Relaxed structures: I-42d MgSiAs2(101) on F-43m InAs(100)

2 cells of MgSiAs2(101) on 4 of InAs(100), with [010] along [001]; the film is strained by +3.2% and −0.1% in the plane and −1.1% along its normal. The learned potential PET-MAD placed the film on the substrate, for up to three pairs of terminations. DFT then relaxed up to 6 Å on each side of the interface, with the rest of the substrate held and the rest of the film rigid, and the same atoms of each slab alone.

The interface (72 As, 32 In, 20 Mg and 20 Si atoms), relaxed in r2SCAN+rVV10:
144
Lattice="4.3047 4.3047 0 -8.6093 8.6093 0 0 0 64" pbc="T T F"
In -4.298 4.301 7.552
In -8.603 8.605 7.552
As -1.806 4.308 7.678
As 1.816 4.307 7.677
As -6.111 8.613 7.678
As -2.489 8.612 7.677
In -2.152 2.154 9.277
In 2.153 2.156 9.278
In -6.457 6.458 9.277
In -2.151 6.461 9.278
As 0 2.145 10.813
As -4.305 6.45 10.813
As 0 6.464 10.814
As -4.304 10.768 10.814
In 0 0 12.323
In -4.305 4.305 12.323
In 0 4.305 12.323
In -4.305 8.609 12.323
As -2.152 4.305 13.845
As 2.152 4.305 13.845
As -6.457 8.609 13.845
As -2.152 8.609 13.845
In -2.152 2.152 15.367
In 2.152 2.152 15.367
In -6.457 6.457 15.367
In -2.152 6.457 15.367
As 0 2.152 16.889
As -4.305 6.457 16.889
As 0 6.457 16.889
As -4.305 10.762 16.889
In 0 0 18.411
In -4.305 4.305 18.411
In 0 4.305 18.411
In -4.305 8.609 18.411
As -2.152 4.305 19.933
As 2.152 4.305 19.933
As -6.457 8.609 19.933
As -2.152 8.609 19.933
In -2.152 2.152 21.454
In 2.152 2.152 21.454
In -6.457 6.457 21.454
In -2.152 6.457 21.454
As 0 2.152 22.976
As -4.305 6.457 22.976
As 0 6.457 22.976
As -4.305 10.762 22.976
In 0 0 24.498
In -4.305 4.305 24.498
In 0 4.305 24.498
In -4.305 8.609 24.498
As -2.132 4.41 25.942
As -6.475 8.479 26.033
As -2.163 8.657 25.999
As 2.147 4.256 26.082
In -2.182 2.264 27.396
In -2.166 6.527 27.511
In -6.435 10.592 27.552
In -2.169 10.686 27.69
As 0.032 6.922 28.911
As -0.049 2.454 29.036
As -4.216 6.198 29.107
As -4.397 10.591 29.134
In 0.569 4.811 30.219
In -4.115 8.329 30.515
Mg -3.561 4.34 30.8
As -1.097 1.203 30.86
Mg -4.86 11.655 31.421
As -6.691 7.109 32.117
As -1.005 4.721 32.304
Si -2.689 9.072 32.626
Si -0.548 2.449 32.775
As -0.432 8.467 33.12
As 1.807 2.126 33.154
Si -0.043 6.273 33.894
Si -6.336 8.53 33.934
As -4.038 8.376 34.446
As 2.27 6.048 34.464
Mg -3.818 5.803 35.068
Mg 2.709 3.585 35.168
As -1.268 5.76 35.836
As -7.641 7.941 35.81
Mg -1.129 3.214 36.477
Mg -3.281 9.671 36.477
As 1.351 2.875 37.284
As -0.801 9.332 37.284
Si -0.622 7.008 37.747
Si -7.079 9.161 37.747
As 1.615 6.585 38.387
As -4.842 8.738 38.387
Si 2.044 4.343 39.013
Si -4.413 6.495 39.013
As -2.09 6.323 39.479
As -4.242 12.78 39.479
Mg -1.752 3.843 40.292
Mg -3.904 10.3 40.292
As 0.808 3.754 40.934
As -5.649 5.906 40.934
Mg 0.887 1.197 41.585
Mg -1.265 7.654 41.585
As 1.215 7.315 42.391
As -5.242 9.468 42.391
Si 1.395 4.992 42.855
Si -5.062 7.144 42.855
As 3.631 4.569 43.495
As -2.826 6.721 43.495
Si -2.396 4.479 44.12
Si -4.549 10.935 44.12
As -0.073 4.307 44.587
As -2.225 10.764 44.587
Mg 0.265 1.827 45.399
Mg -1.888 8.284 45.399
As -3.632 3.89 46.041
As -5.785 10.347 46.041
Mg 0.751 5.638 46.692
Mg -5.706 7.79 46.692
As 3.232 5.299 47.498
As -3.225 7.451 47.498
Si -3.046 5.128 47.962
Si -5.198 11.585 47.962
As -0.809 4.705 48.602
As -2.962 11.162 48.602
Si -0.38 2.462 49.227
Si -2.532 8.919 49.227
As 1.943 2.291 49.694
As -0.209 8.748 49.694
Mg 0.129 6.267 50.506
Mg -6.328 8.42 50.506
As -1.629 1.817 51.07
As -3.748 8.352 51.177
Mg -3.632 5.758 51.77
Mg 2.64 3.642 51.925
As -1.161 5.406 52.621
As -3.432 11.895 52.614
Si -1.095 3.017 52.977
Si -3.102 9.569 53.119
As -0.864 9.122 53.721
As 1.096 2.764 53.941
Si -6.691 9.209 53.861
Si -0.446 6.87 54.437
As 1.877 6.41 54.701
As -4.614 9.026 54.88
Mg -3.746 6.52 55.173
Mg -1.089 4.092 55.624
As -1.498 6.434 56.458

The strained slab of I-42d MgSiAs2(101) alone (40 As, 20 Mg and 20 Si atoms), relaxed in r2SCAN+rVV10:
80
Lattice="4.3047 4.3047 0 -8.6093 8.6093 0 0 0 40.32" pbc="T T F"
As -0.885 1.567 7.186
Mg 1.01 5.974 7.816
Mg 3.456 3.585 8.442
As -6.973 7.09 8.785
As -1.029 4.957 8.934
Si -0.568 2.618 9.239
As -0.383 8.531 9.724
As 1.713 2.241 9.911
Si -2.533 9.335 9.858
Si -6.481 8.614 10.536
Si -0.082 6.332 10.621
As 2.295 6.212 11.045
As -4.165 8.244 11.028
Mg -3.756 5.717 11.744
Mg 2.651 3.744 11.879
As -7.674 7.95 12.471
As -1.257 5.763 12.552
Mg -1.142 3.209 13.147
Mg -3.294 9.666 13.147
As 1.338 2.871 13.954
As -0.814 9.328 13.954
Si -0.634 7.004 14.417
Si -7.091 9.157 14.417
As 1.602 6.581 15.057
As -4.855 8.733 15.057
Si 2.032 4.338 15.682
Si -4.425 6.491 15.682
As -2.102 6.319 16.149
As -4.255 12.776 16.149
Mg -1.764 3.839 16.962
Mg -3.917 10.296 16.962
As 0.796 3.749 17.604
As -5.661 5.902 17.604
Mg 0.875 1.193 18.255
Mg -1.278 7.65 18.255
As 1.203 7.311 19.061
As -5.254 9.463 19.061
Si 1.382 4.988 19.524
Si -5.075 7.14 19.524
As 3.619 4.564 20.164
As -2.838 6.717 20.164
Si -2.409 4.474 20.79
Si -4.561 10.931 20.79
As -0.086 4.303 21.256
As -2.238 10.76 21.256
Mg 0.252 1.822 22.069
Mg -1.9 8.28 22.069
As -3.645 3.885 22.711
As -5.797 10.342 22.711
Mg 0.739 5.634 23.362
Mg -5.718 7.786 23.362
As 3.219 5.295 24.168
As -3.238 7.447 24.168
Si -3.058 5.124 24.632
Si -5.211 11.581 24.632
As -0.822 4.7 25.272
As -2.974 11.157 25.272
Si -0.392 2.458 25.897
Si -2.545 8.915 25.897
As 1.931 2.286 26.364
As -0.222 8.743 26.364
Mg 0.116 6.263 27.176
Mg -6.341 8.415 27.176
As -1.641 1.813 27.74
As -3.761 8.348 27.847
Mg -3.645 5.754 28.439
Mg 2.627 3.637 28.595
As -1.174 5.402 29.291
As -3.445 11.891 29.284
Si -1.107 3.013 29.647
Si -3.115 9.564 29.789
As -0.877 9.118 30.391
Si -6.703 9.205 30.53
As 1.083 2.759 30.61
Si -0.459 6.866 31.107
As 1.864 6.405 31.371
As -4.627 9.021 31.55
Mg -3.759 6.516 31.843
Mg -1.102 4.088 32.294
As -1.51 6.43 33.128

The interface (72 As, 32 In, 20 Mg and 20 Si atoms), relaxed in r2SCAN+rVV10:
144
Lattice="4.3047 4.3047 0 -8.6093 8.6093 0 0 0 64" pbc="T T F"
In -4.298 4.301 7.761
In -8.603 8.605 7.761
As -1.806 4.308 7.887
As 1.816 4.307 7.886
As -6.111 8.613 7.887
As -2.489 8.612 7.886
In -2.152 2.154 9.486
In 2.153 2.156 9.487
In -6.457 6.458 9.486
In -2.151 6.461 9.487
As 0 2.145 11.022
As -4.305 6.45 11.022
As 0 6.464 11.023
As -4.304 10.768 11.023
In 0 0 12.532
In -4.305 4.305 12.532
In 0 4.305 12.532
In -4.305 8.609 12.532
As -2.152 4.305 14.054
As 2.152 4.305 14.054
As -6.457 8.609 14.054
As -2.152 8.609 14.054
In -2.152 2.152 15.576
In 2.152 2.152 15.576
In -6.457 6.457 15.576
In -2.152 6.457 15.576
As 0 2.152 17.098
As -4.305 6.457 17.098
As 0 6.457 17.098
As -4.305 10.762 17.098
In 0 0 18.62
In -4.305 4.305 18.62
In 0 4.305 18.62
In -4.305 8.609 18.62
As -2.152 4.305 20.142
As 2.152 4.305 20.142
As -6.457 8.609 20.142
As -2.152 8.609 20.142
In -2.152 2.152 21.664
In 2.152 2.152 21.664
In -6.457 6.457 21.664
In -2.152 6.457 21.664
As 0 2.152 23.186
As -4.305 6.457 23.186
As 0 6.457 23.186
As -4.305 10.762 23.186
In 0 0 24.707
In -4.305 4.305 24.707
In 0 4.305 24.707
In -4.305 8.609 24.707
As -2.17 4.173 26.241
As 2.141 4.351 26.208
As -6.436 8.713 26.152
As -2.157 8.559 26.291
In -6.487 6.567 27.606
In 2.138 2.221 27.72
In -2.131 6.286 27.762
In 2.136 6.381 27.898
As -4.274 11.224 29.122
As -4.354 6.757 29.246
As 0.088 1.892 29.316
As -0.092 6.286 29.344
In -3.734 9.113 30.431
In 0.193 4.024 30.723
Mg -7.868 8.642 31.01
As -5.401 5.503 31.07
Mg -0.557 7.344 31.633
As -2.388 2.799 32.328
As -5.311 9.021 32.514
Si 1.615 4.763 32.837
Si -4.855 6.75 32.985
As 3.872 4.158 33.33
As -2.499 6.425 33.365
Si -2.033 4.22 34.144
Si -4.349 10.573 34.104
As 0.264 4.066 34.656
As -2.036 10.348 34.674
Mg 0.486 1.493 35.278
Mg -1.597 7.885 35.378
As -3.338 3.632 36.02
As -5.574 10.059 36.046
Mg 1.022 5.361 36.688
Mg -5.435 7.513 36.688
As 3.502 5.022 37.494
As -2.955 7.174 37.494
Si -2.775 4.851 37.958
Si -4.928 11.308 37.958
As -0.539 4.428 38.597
As -2.691 10.885 38.597
Si -0.109 2.185 39.223
Si -2.262 8.642 39.223
As 0.061 8.471 39.69
As -6.396 10.623 39.69
Mg 0.399 5.99 40.502
Mg -6.058 8.143 40.502
As -1.346 1.596 41.144
As -3.498 8.053 41.144
Mg 3.038 3.344 41.795
Mg -3.419 5.497 41.795
As -0.939 5.158 42.601
As -3.091 11.615 42.601
Si -0.759 2.834 43.065
Si -2.911 9.291 43.065
As 1.477 2.411 43.705
As -0.675 8.868 43.705
Si -0.245 6.626 44.33
Si -6.702 8.778 44.33
As 2.078 6.454 44.797
As -4.379 8.606 44.797
Mg 2.415 3.974 45.609
Mg -4.042 6.126 45.609
As -1.481 6.037 46.251
As -7.939 8.189 46.251
Mg -1.402 3.48 46.902
Mg -3.555 9.937 46.902
As 1.078 3.141 47.709
As -1.074 9.598 47.709
Si -0.895 7.275 48.172
Si -7.352 9.427 48.172
As 1.341 6.852 48.812
As -5.115 9.004 48.812
Si 1.771 4.609 49.437
Si -4.686 6.761 49.437
As 4.094 4.438 49.904
As -2.363 6.59 49.904
Mg -2.025 4.11 50.716
Mg -4.177 10.567 50.716
As 0.511 4.021 51.399
As -5.894 6.21 51.409
Mg -1.492 7.926 51.937
Mg 0.436 1.425 52.094
As -5.56 9.842 52.685
As 0.95 7.6 52.813
Si -5.257 7.584 53.248
Si 0.944 5.273 53.397
As -3.01 7.136 53.965
As 3.147 4.737 54.151
Si -4.934 11.012 54.626
Si -2.831 4.793 54.661
As -6.694 7.158 55.139
Mg -1.176 8.911 55.13
As -0.476 4.753 55.262
Mg 0.298 2.209 55.438
As -6.091 9.539 56.249

The strained slab of I-42d MgSiAs2(101) alone (40 As, 20 Mg and 20 Si atoms), relaxed in r2SCAN+rVV10:
80
Lattice="4.3047 4.3047 0 -8.6093 8.6093 0 0 0 40.32" pbc="T T F"
As -5.191 5.866 7.396
Mg -3.297 10.273 8.026
Mg -0.85 7.883 8.652
As -2.67 2.779 8.995
As -5.335 9.255 9.144
Si -4.874 6.916 9.449
As 3.92 4.22 9.934
Si 1.769 5.023 10.068
As -2.593 6.539 10.121
Si -2.179 4.303 10.746
Si -4.389 10.631 10.831
As 0.138 3.933 11.238
As -2.012 10.511 11.255
Mg 0.546 1.405 11.954
Mg -1.656 8.042 12.089
As -3.372 3.639 12.68
As -5.563 10.061 12.761
Mg 1.009 5.356 13.357
Mg -5.448 7.508 13.357
As 3.489 5.017 14.163
As -2.968 7.169 14.163
Si -2.789 4.846 14.627
Si -4.941 11.303 14.627
As -0.552 4.422 15.267
As -2.705 10.879 15.267
Si -0.123 2.18 15.892
Si -2.275 8.637 15.892
As 0.048 8.465 16.359
As -6.409 10.618 16.359
Mg 0.386 5.985 17.171
Mg -6.071 8.137 17.171
As -1.359 1.591 17.813
As -3.511 8.048 17.813
Mg 3.025 3.339 18.464
Mg -3.432 5.492 18.464
As -0.952 5.153 19.271
As -3.104 11.61 19.271
Si -0.772 2.829 19.734
Si -2.924 9.286 19.734
As 1.464 2.406 20.374
As -0.688 8.863 20.374
Si -0.258 6.62 21
Si -6.715 8.773 21
As 2.065 6.449 21.466
As -4.392 8.601 21.466
Mg 2.402 3.969 22.279
Mg -4.055 6.121 22.279
As -1.495 6.032 22.921
As -7.952 8.184 22.921
Mg -1.415 3.475 23.572
Mg -3.568 9.932 23.572
As 1.065 3.136 24.378
As -1.088 9.593 24.378
Si -0.908 7.27 24.841
Si -7.365 9.422 24.841
As 1.328 6.846 25.481
As -5.129 8.999 25.481
Si 1.758 4.604 26.107
Si -4.699 6.756 26.107
As 4.081 4.432 26.573
As -2.376 6.585 26.573
Mg -2.038 4.104 27.386
Mg -4.191 10.562 27.386
As 0.498 4.016 28.068
As -5.907 6.204 28.078
Mg -1.505 7.921 28.606
Mg 0.423 1.419 28.763
As -5.573 9.836 29.354
As 0.937 7.595 29.483
Si -5.27 7.579 29.918
Si 0.931 5.268 30.066
As -3.023 7.131 30.634
As 3.134 4.732 30.82
Si -2.844 4.788 31.331
Si -4.947 11.006 31.296
As -6.707 7.153 31.808
Mg -1.189 8.906 31.799
As -0.49 4.748 31.931
Mg 0.285 2.203 32.107
As -6.104 9.533 32.918

The interface (72 As, 32 In, 20 Mg and 20 Si atoms), relaxed in r2SCAN+rVV10:
144
Lattice="4.3047 4.3047 0 -8.6093 8.6093 0 0 0 64" pbc="T T F"
As 2.148 4.309 6.931
As -2.156 8.614 6.931
In 2.151 2.656 8.848
In -2.154 6.961 8.848
In 2.152 5.948 8.862
In -2.152 10.253 8.862
As 0.004 2.158 10.302
As -4.301 6.463 10.302
As -0.005 6.462 10.3
As -4.31 10.766 10.3
In -4.281 4.311 11.849
In -0.024 4.31 11.849
In -8.585 8.616 11.849
In -4.329 8.615 11.849
As -2.152 4.305 13.361
As 2.152 4.305 13.361
As -6.457 8.609 13.361
As -2.152 8.609 13.361
In -2.152 2.152 14.883
In 2.152 2.152 14.883
In -6.457 6.457 14.883
In -2.152 6.457 14.883
As 0 2.152 16.405
As -4.305 6.457 16.405
As 0 6.457 16.405
As -4.305 10.762 16.405
In 0 0 17.927
In -4.305 4.305 17.927
In 0 4.305 17.927
In -4.305 8.609 17.927
As -2.152 4.305 19.449
As 2.152 4.305 19.449
As -6.457 8.609 19.449
As -2.152 8.609 19.449
In -2.152 2.152 20.971
In 2.152 2.152 20.971
In -6.457 6.457 20.971
In -2.152 6.457 20.971
As 0 2.152 22.493
As -4.305 6.457 22.493
As 0 6.457 22.493
As -4.305 10.762 22.493
In 0 0 24.015
In -4.305 4.305 24.015
In 0 4.305 24.015
In -4.305 8.609 24.015
As -2.152 4.305 25.537
As 2.152 4.305 25.537
As -6.457 8.609 25.537
As -2.152 8.609 25.537
In -6.457 10.738 26.982
In -2.114 6.434 27.104
In -6.422 6.463 27.068
In 2.089 6.501 27.07
As 0.017 2.149 28.431
As -4.327 10.701 28.488
As 0.011 6.326 28.731
As -4.287 6.513 28.706
In 3.882 4.268 29.885
In -0.527 8.579 29.958
In 0.813 4.025 30.139
In -4.696 8.727 30.195
As -6.958 9.354 31.404
As -2.498 8.57 31.746
As -1.2 3.487 31.767
Mg 2.51 5.32 32.415
Mg -2.28 5.946 32.443
As 0.125 6.153 33.335
As -7.104 8.136 33.479
Si -2.112 10.088 33.588
Si -0.115 3.859 33.838
As 2.179 3.305 34.158
As -4.146 5.516 34.253
Si -5.883 9.702 34.876
Si 0.598 7.635 35.062
As -3.566 9.534 35.383
As -1.433 3.043 35.583
Mg 3.239 4.78 36.141
Mg -3.265 7.077 36.199
As -7.104 9.185 36.849
As -0.718 7.031 36.898
Mg -0.577 4.46 37.525
Mg -2.729 10.917 37.525
As 1.903 4.121 38.331
As -4.554 6.273 38.331
Si -0.07 8.254 38.794
Si -6.527 10.407 38.794
As -2.138 3.526 39.434
As -4.29 9.983 39.434
Si 2.597 5.589 40.06
Si -3.86 7.741 40.06
As 0.615 1.112 40.526
As -1.538 7.569 40.526
Mg -1.2 5.089 41.339
Mg -3.352 11.546 41.339
As 1.36 5 41.981
As -5.097 7.152 41.981
Mg 1.44 2.443 42.632
Mg -0.713 8.9 42.632
As -2.537 4.257 43.438
As -4.69 10.714 43.438
Si 1.947 6.238 43.902
Si -4.51 8.39 43.902
As -0.121 1.51 44.542
As -2.274 7.967 44.542
Si -1.844 5.724 45.167
Si -3.996 12.181 45.167
As 0.479 5.553 45.634
As -5.978 7.705 45.634
Mg 0.817 3.073 46.446
Mg -1.336 9.53 46.446
As -3.08 5.136 47.088
As -5.232 11.593 47.088
Mg 1.304 6.884 47.739
Mg -5.153 9.036 47.739
As -0.521 2.24 48.545
As -2.673 8.697 48.545
Si 3.963 4.221 49.009
Si -2.494 6.374 49.009
As -0.257 5.951 49.649
As -6.714 8.103 49.649
Si 0.172 3.708 50.274
Si -1.98 10.165 50.274
As 2.495 3.537 50.741
As -3.961 5.689 50.741
Mg 0.681 7.513 51.553
Mg -5.776 9.665 51.553
As -1.087 3.12 52.236
As -3.188 9.613 52.246
Mg -3.09 7.025 52.774
Mg 3.142 4.828 52.931
As -7.158 8.941 53.522
As -0.648 6.699 53.65
Si -2.551 10.987 54.085
Si -0.654 4.372 54.234
As -4.609 6.235 54.802
As 1.548 3.836 54.988
Si -0.125 8.197 55.498
Si -6.533 10.11 55.463
Mg -2.775 8.01 55.967
As -3.988 10.561 55.976
As -2.075 3.852 56.099
Mg -1.3 1.307 56.275
As -7.689 8.637 57.086
